Relaxed surfaces of NNaTa4Ti9S25 (P1)

Miller indices refer to the conventional cell with roughly a = 12.3 Å, b = 12.3 Å, c = 6.7 Å, alpha = 90.0°, beta = 90.0°, gamma = 120.0°. A slab's termination, or an adsorbate's site, needn't be the most stable one. Unless it was free, the lattice is the bulk crystal's, which may come from another functional.

A (001) slab with H added as an adsorbate (HN2Na2S50Ta8Ti18), relaxed in r2SCAN with the first 40 atoms held:
81
Lattice="12.2703 0 0 6.1286 10.6305 0 0 0 26.4533" pbc="T T F"
Na 12.741 5.175 6.22
S 10.332 0.553 8.024
S 1.463 1.397 8.03
S 6.624 8.661 8.019
S 4.735 2.159 8.113
S 8.03 2.998 8.11
S 11.33 3.785 8.125
S 14.652 4.64 8.128
S 5.659 5.444 8.107
S 8.983 6.26 8.127
S 12.272 7.102 8.134
S 15.587 7.92 8.129
S 9.888 9.542 8.128
S 13.204 10.353 8.136
Ti 8.488 1.117 9.546
Ti 2.887 2.687 9.545
Ti 7.068 6.792 9.525
Ti 5.238 0.245 9.565
Ta 11.816 1.772 9.58
Ta 6.14 3.535 9.579
Ti 9.405 4.401 9.551
Ti 12.743 5.195 9.563
Ti 3.781 5.977 9.559
Ti 10.366 7.659 9.564
Ti 13.693 8.486 9.575
Ta 17.044 9.309 9.574
Ta 7.934 10.092 9.578
N 6.133 10.614 10.32
S 3.272 0.804 10.999
S 6.627 1.614 11.026
S 9.94 2.417 10.989
S 13.206 3.21 10.984
S 4.231 4.083 11.019
S 7.561 4.926 11.019
S 10.839 5.73 10.983
S 14.172 6.546 10.987
S 5.219 7.388 10.995
S 8.465 8.21 11.001
S 11.801 8.989 10.998
S 15.153 9.815 11.005
Na 12.736 5.189 12.924
S 10.346 0.551 14.727
S 1.424 1.391 14.736
S 6.605 8.675 14.705
S 4.703 2.159 14.8
S 8.025 2.998 14.801
S 5.632 5.447 14.797
S 8.984 6.253 14.826
S 15.546 7.89 14.795
S 9.901 9.516 14.786
S 13.187 10.324 14.822
S 11.316 3.803 14.852
S 14.613 4.643 14.872
S 12.257 7.08 14.884
Ti 5.231 0.249 16.246
Ti 8.476 1.076 16.208
Ti 2.83 2.697 16.238
Ta 6.122 3.537 16.24
Ti 7.071 6.807 16.201
Ta 16.968 9.233 16.197
Ta 8.03 10.077 16.197
Ta 11.777 1.866 16.276
Ti 9.398 4.406 16.267
Ti 3.748 5.968 16.279
Ti 10.373 7.615 16.295
Ti 13.653 8.446 16.298
Ti 12.728 5.201 16.37
N 6.124 10.609 17.108
S 3.251 0.792 17.683
S 6.605 1.611 17.689
S 9.913 2.398 17.694
S 13.192 3.194 17.722
S 4.228 4.077 17.704
S 7.535 4.916 17.697
S 10.812 5.726 17.728
S 14.158 6.536 17.728
S 5.211 7.403 17.681
S 8.429 8.212 17.686
S 11.789 8.999 17.702
S 15.15 9.82 17.685
H 6.134 10.574 18.127

A (001) slab with H added as an adsorbate (HN2Na2S50Ta8Ti18), relaxed in r2SCAN with the first 40 atoms held:
81
Lattice="12.2703 0 0 6.1286 10.6305 0 0 0 26.4533" pbc="T T F"
Na 12.741 5.175 6.22
S 10.332 0.553 8.024
S 1.463 1.397 8.03
S 6.624 8.661 8.019
S 4.735 2.159 8.113
S 8.03 2.998 8.11
S 11.33 3.785 8.125
S 14.652 4.64 8.128
S 5.659 5.444 8.107
S 8.983 6.26 8.127
S 12.272 7.102 8.134
S 15.587 7.92 8.129
S 9.888 9.542 8.128
S 13.204 10.353 8.136
Ti 8.488 1.117 9.546
Ti 2.887 2.687 9.545
Ti 7.068 6.792 9.525
Ti 5.238 0.245 9.565
Ta 11.816 1.772 9.58
Ta 6.14 3.535 9.579
Ti 9.405 4.401 9.551
Ti 12.743 5.195 9.563
Ti 3.781 5.977 9.559
Ti 10.366 7.659 9.564
Ti 13.693 8.486 9.575
Ta 17.044 9.309 9.574
Ta 7.934 10.092 9.578
N 6.133 10.614 10.32
S 3.272 0.804 10.999
S 6.627 1.614 11.026
S 9.94 2.417 10.989
S 13.206 3.21 10.984
S 4.231 4.083 11.019
S 7.561 4.926 11.019
S 10.839 5.73 10.983
S 14.172 6.546 10.987
S 5.219 7.388 10.995
S 8.465 8.21 11.001
S 11.801 8.989 10.998
S 15.153 9.815 11.005
Na 12.736 5.183 12.912
S 6.661 8.616 14.636
S 10.386 0.518 14.663
S 1.489 1.373 14.668
S 4.737 2.164 14.717
S 8.066 2.967 14.74
S 5.681 5.412 14.724
S 8.995 6.179 14.747
S 15.66 7.858 14.738
S 11.368 3.749 14.819
S 14.666 4.609 14.813
S 9.939 9.476 14.788
S 13.226 10.286 14.807
S 12.293 7.066 14.88
Ti 5.227 0.37 16.144
Ti 8.514 1.057 16.147
Ta 11.876 1.748 16.244
Ti 2.869 2.685 16.195
Ta 6.183 3.551 16.204
Ti 9.448 4.309 16.218
Ti 3.824 5.917 16.223
Ti 7.08 6.746 16.17
Ti 10.278 7.47 16.2
Ti 13.901 8.367 16.176
Ta 17.147 9.291 16.201
Ta 8.008 10.044 16.175
Ti 12.771 5.162 16.297
N 6.188 10.572 16.963
S 11.836 8.955 17.52
S 3.317 0.771 17.621
S 6.649 1.58 17.634
S 9.965 2.362 17.63
S 5.262 7.357 17.635
S 8.487 8.165 17.646
S 15.208 9.773 17.62
S 13.238 3.172 17.667
S 4.268 4.046 17.664
S 7.581 4.873 17.671
S 10.85 5.675 17.668
S 14.222 6.511 17.661
H 11.823 8.986 18.862

A (001) slab with OH added as an adsorbate (HN2Na2OS50Ta8Ti18), relaxed in r2SCAN with the first 40 atoms held:
82
Lattice="12.2703 0 0 6.1286 10.6305 0 0 0 26.4533" pbc="T T F"
Na 12.741 5.175 6.22
S 10.332 0.553 8.024
S 1.463 1.397 8.03
S 6.624 8.661 8.019
S 4.735 2.159 8.113
S 8.03 2.998 8.11
S 11.33 3.785 8.125
S 14.652 4.64 8.128
S 5.659 5.444 8.107
S 8.983 6.26 8.127
S 12.272 7.102 8.134
S 15.587 7.92 8.129
S 9.888 9.542 8.128
S 13.204 10.353 8.136
Ti 8.488 1.117 9.546
Ti 2.887 2.687 9.545
Ti 7.068 6.792 9.525
Ti 5.238 0.245 9.565
Ta 11.816 1.772 9.58
Ta 6.14 3.535 9.579
Ti 9.405 4.401 9.551
Ti 12.743 5.195 9.563
Ti 3.781 5.977 9.559
Ti 10.366 7.659 9.564
Ti 13.693 8.486 9.575
Ta 17.044 9.309 9.574
Ta 7.934 10.092 9.578
N 6.133 10.614 10.32
S 3.272 0.804 10.999
S 6.627 1.614 11.026
S 9.94 2.417 10.989
S 13.206 3.21 10.984
S 4.231 4.083 11.019
S 7.561 4.926 11.019
S 10.839 5.73 10.983
S 14.172 6.546 10.987
S 5.219 7.388 10.995
S 8.465 8.21 11.001
S 11.801 8.989 10.998
S 15.153 9.815 11.005
Na 12.693 5.123 12.95
S 6.734 8.809 14.58
S 4.786 2.343 14.721
S 8.159 3.174 14.741
S 5.746 5.608 14.67
S 9.114 6.405 14.713
S 15.682 8.083 14.695
S 10.011 9.702 14.69
S 13.342 10.542 14.734
S 14.721 4.8 14.811
S 12.393 7.239 14.769
S 10.547 0.849 14.906
S 1.434 1.634 14.921
S 11.493 3.826 15.102
Ti 5.338 0.41 16.126
Ta 6.241 3.712 16.125
Ti 3.857 6.164 16.143
Ti 7.192 6.932 16.074
Ti 10.5 7.829 16.146
Ti 8.603 1.271 16.194
Ti 2.968 2.857 16.244
Ti 9.553 4.613 16.212
Ti 13.805 8.641 16.159
Ta 17.172 9.421 16.175
Ta 8.059 10.197 16.179
Ti 12.852 5.406 16.327
Ta 11.956 1.887 16.897
N 6.306 10.538 16.965
S 3.414 0.926 17.607
S 6.682 1.789 17.596
S 4.386 4.289 17.61
S 7.622 5.115 17.599
S 10.934 5.966 17.648
S 14.317 6.771 17.627
S 5.337 7.515 17.576
S 8.586 8.32 17.583
S 11.912 9.168 17.565
S 15.249 9.959 17.604
S 9.801 2.708 17.726
S 13.485 3.595 17.777
O 12.04 1.438 18.783
H 11.865 2.116 19.444
